Relaxed crystal structures

UReOs (Cmcm), relaxed in r2SCAN:
{"group": "Cmcm", "cell": {"a": 5.016, "b": 9.573, "c": 9.061}, "sites": [["U", "8f", 0, 0.3338, 0.0658], ["Os", "4a", 0, 0, 0], ["Os", "4c", 0, 0.8269, 0.25], ["Re", "8g", 0.2463, 0.5823, 0.25]]}

UReOs (Cmcm), no spin, relaxed in r2SCAN:
{"group": "Cmcm", "cell": {"a": 4.946, "b": 9.554, "c": 8.961}, "sites": [["U", "8f", 0, 0.3215, 0.0601], ["Os", "4a", 0, 0, 0], ["Os", "4c", 0, 0.8286, 0.25], ["Re", "8g", 0.2437, 0.5789, 0.25]]}

URhSb (F-43m), relaxed in r2SCAN:
{"group": "F-43m", "cell": {"a": 6.568}, "sites": [["U", "4a", 0, 0, 0], ["Sb", "4b", 0.5, 0.5, 0.5], ["Rh", "4c", 0.25, 0.25, 0.25]]}

UBeSi (P63/mmc), relaxed in r2SCAN:
{"group": "P6_3/mmc", "cell": {"a": 3.862, "c": 8.146}, "sites": [["U", "2a", 0, 0, 0], ["Be", "2c", "1/3", "2/3", 0.25], ["Si", "2d", "1/3", "2/3", 0.75]]}

PaUV (P63/mmc), relaxed in PBE:
{"group": "P6_3/mmc", "cell": {"a": 4.819, "c": 5.606}, "sites": [["V", "2a", 0, 0, 0], ["U", "2c", "1/3", "2/3", 0.25], ["Pa", "2d", "1/3", "2/3", 0.75]]}

PaUHf (P63/mmc), relaxed in r2SCAN:
{"group": "P6_3/mmc", "cell": {"a": 5.064, "c": 6.094}, "sites": [["Hf", "2a", 0, 0, 0], ["U", "2c", "1/3", "2/3", 0.25], ["Pa", "2d", "1/3", "2/3", 0.75]]}

PaUTi (P-6m2), relaxed in r2SCAN:
{"group": "P-6m2", "cell": {"a": 4.886, "c": 5.873}, "sites": [["Ti", "1a", 0, 0, 0], ["Ti", "1b", 0, 0, 0.5], ["U", "2h", "1/3", "2/3", 0.2187], ["Pa", "2i", "2/3", "1/3", 0.26]]}

PaUTi (P63/mmc), relaxed in PBE:
{"group": "P6_3/mmc", "cell": {"a": 4.912, "c": 5.758}, "sites": [["Ti", "2a", 0, 0, 0], ["U", "2c", "1/3", "2/3", 0.25], ["Pa", "2d", "1/3", "2/3", 0.75]]}

UOsAl (Cmcm), relaxed in r2SCAN:
{"group": "Cmcm", "cell": {"a": 5.159, "b": 9.227, "c": 8.858}, "sites": [["U", "8f", 0, 0.3129, 0.0552], ["Os", "4a", 0, 0, 0], ["Os", "4c", 0, 0.8103, 0.25], ["Al", "8g", 0.2501, 0.5633, 0.25]]}

UCoNi (Cmcm), relaxed in r2SCAN:
{"group": "Cmcm", "cell": {"a": 4.78, "b": 8.605, "c": 8.263}, "sites": [["U", "8f", 0, 0.3309, 0.0563], ["Co", "4a", 0, 0, 0], ["Co", "4c", 0, 0.8371, 0.25], ["Ni", "8g", 0.2518, 0.5815, 0.25]]}
